Relaxed surfaces of CaTa4O11 (P6322)

Miller indices refer to the conventional cell with roughly a = 6.2 Å, c = 12.3 Å. A slab's termination, or an adsorbate's site, needn't be the most stable one. Unless it was free, the lattice is the bulk crystal's, which may come from another functional.

A (21-30) slab (12 Ca, 132 O and 48 Ta atoms), relaxed in r2SCAN with the first 92 atoms held:
192
Lattice="12.2868 0 0 0 16.4607 0 0 0 28.9621" pbc="T T F"
O 8.057 12.525 11.821
O 6.143 2.62 11.927
O 4.23 11.948 11.932
O 1.913 3.665 11.978
O 6.143 6.766 11.962
Ta 6.143 8.741 12.002
O 4.23 9.161 12.027
O 0.418 14.109 12.105
Ca 3.072 14.109 12.105
O 5.726 14.109 12.105
Ta 9.215 14.109 12.105
Ta 0 3.284 12.157
O 6.143 0.02 12.427
O 4.23 4.758 12.356
O 10.373 3.473 12.533
O 0 8.21 12.462
Ta 6.143 4.947 12.733
Ta 3.072 10.582 12.784
O 6.561 10.582 12.784
Ca 9.215 10.582 12.784
O 11.869 10.582 12.784
O 0 1.465 12.927
O 8.057 4.566 12.911
O 10.373 15.53 12.862
Ta 0 15.95 12.887
O 0 5.61 12.962
O 10.373 12.743 12.957
O 1.913 12.167 13.068
Ta 0 12.512 13.309
O 1.913 15.914 13.306
Ta 6.143 1.597 13.617
O 8.057 14.656 13.619
O 8.057 1.943 13.858
O 4.23 1.366 13.969
O 6.143 8.499 13.963
O 1.913 9.544 14.014
O 6.143 12.645 13.998
Ta 6.143 14.62 14.039
O 0.418 3.527 14.142
Ca 3.072 3.527 14.142
O 5.726 3.527 14.142
Ta 9.215 3.527 14.142
O 4.23 15.04 14.063
Ta 0 9.163 14.193
O 4.23 10.637 14.393
O 6.143 5.899 14.464
O 0 14.089 14.499
O 10.373 9.352 14.569
Ta 3.072 0 14.82
O 6.561 0 14.82
Ca 9.215 0 14.82
O 11.869 0 14.82
Ta 6.143 10.825 14.769
O 10.373 4.948 14.899
Ta 0 5.368 14.923
O 8.057 10.444 14.948
O 10.373 2.161 14.993
O 0 7.343 14.964
O 0 11.489 14.999
O 1.913 1.585 15.104
Ta 0 1.93 15.345
O 1.913 5.332 15.343
O 8.057 4.074 15.656
Ta 6.143 7.476 15.654
O 8.057 7.821 15.894
O 6.143 2.063 16.035
O 4.23 7.245 16.005
O 6.143 14.378 16
Ta 6.143 4.038 16.075
O 4.23 4.458 16.1
O 1.913 15.423 16.051
O 0.418 9.406 16.178
Ca 3.072 9.406 16.178
O 5.726 9.406 16.178
Ta 9.215 9.406 16.178
Ta 0 15.041 16.23
O 4.23 0.055 16.429
O 0 3.507 16.535
O 6.143 11.778 16.5
O 10.373 15.23 16.606
Ta 6.143 0.244 16.806
Ta 3.072 5.879 16.857
O 6.561 5.879 16.857
Ca 9.215 5.879 16.857
O 11.869 5.879 16.857
O 10.373 10.827 16.935
O 0 0.907 17.035
O 10.373 8.04 17.03
Ta 0 11.247 16.96
O 0 13.222 17
O 8.057 16.323 16.984
O 1.913 7.463 17.141
O 7.903 13.54 7.589
O 6.095 11.308 7.805
O 4.202 13.974 7.776
O 6.095 7.567 7.863
Ta 6.202 13.22 8.08
O 11.861 14.031 8.401
O 10.975 0.357 8.532
O 6.166 4.466 8.456
O 1.901 16.405 8.531
O 4.143 9.458 8.582
Ca 9.533 14.876 8.619
Ta 5.928 9.513 8.686
O 6.279 15.18 8.744
O 8.147 9.171 8.864
Ta 3.114 14.964 8.916
Ta 6.139 6.222 9.182
Ta 0.228 0.674 9.37
O 8.047 6.551 9.698
O 8.149 2.961 9.776
O 4.235 6.048 9.801
O 6.169 1.028 9.894
Ta 6.372 3.008 9.931
O 4.059 3.292 9.916
O 6.154 12.936 9.904
O 2.003 13.825 9.879
O 0.441 8.197 9.986
Ca 3.118 8.183 10.128
Ta 12.25 13.535 10.064
O 5.8 8.127 10.155
Ta 8.992 8.218 10.157
O 12.268 11.668 10.283
O 0.142 2.213 10.39
O 4.129 15.449 10.368
O 6.172 10.446 10.481
O 10.415 13.928 10.547
Ta 6.25 15.735 10.535
O 10.472 6.888 10.578
O 11.795 4.674 10.719
O 1.798 6.097 10.673
O 10.389 9.598 10.656
Ta 3.243 4.655 10.786
Ca 9.235 4.701 10.772
O 6.5 4.773 10.806
O 8.117 15.181 10.813
O 0.092 16.01 10.824
Ta 0.002 9.735 10.954
Ta 12.268 6.477 11.2
O 1.921 10.029 11.295
Ta 6.137 12.156 11.64
O 8.148 8.699 11.76
O 2.005 11.289 17.202
Ta 12.281 7.832 17.322
O 8.064 9.959 17.667
Ta 6.124 13.511 17.762
Ta 6.145 10.253 18.008
O 6.235 3.978 18.138
O 1.974 4.807 18.149
O 0.357 15.215 18.157
Ca 3.092 15.287 18.19
O 5.652 15.314 18.243
Ta 9.387 15.333 18.176
O 4.245 10.39 18.306
O 7.942 13.891 18.289
Ta 0.107 4.253 18.428
O 4.272 6.06 18.415
O 4.328 13.1 18.384
O 0.029 9.542 18.481
O 6.285 1.314 18.573
O 10.273 4.539 18.594
O 6.125 8.32 18.679
Ta 2.848 11.77 18.805
Ca 9.261 11.805 18.834
O 11.943 11.862 18.807
Ta 6.106 6.453 18.898
O 10.202 0.235 19.046
Ta 0.229 0.519 19.031
O 6.585 11.791 18.976
O 0.026 2.499 19.068
O 8.146 6.163 19.083
O 0.011 7.052 19.058
O 2.006 0.566 19.186
O 10.378 13.94 19.161
O 1.903 13.437 19.264
Ta 6.372 2.853 19.592
Ta 12.282 13.766 19.781
Ta 9.257 5.024 20.046
O 2.004 10.817 20.098
O 0.135 4.808 20.218
Ca 3.39 5.112 20.343
Ta 12.072 10.475 20.276
O 4.832 3.17 20.431
O 8.044 3.583 20.432
O 10.286 10.531 20.38
O 0.023 15.523 20.506
O 5.717 5.957 20.561
Ta 0.059 6.768 20.882
O 12.239 12.421 21.099
O 10.346 6.014 21.186
O 12.238 8.68 21.157
O 1.76 6.448 21.373
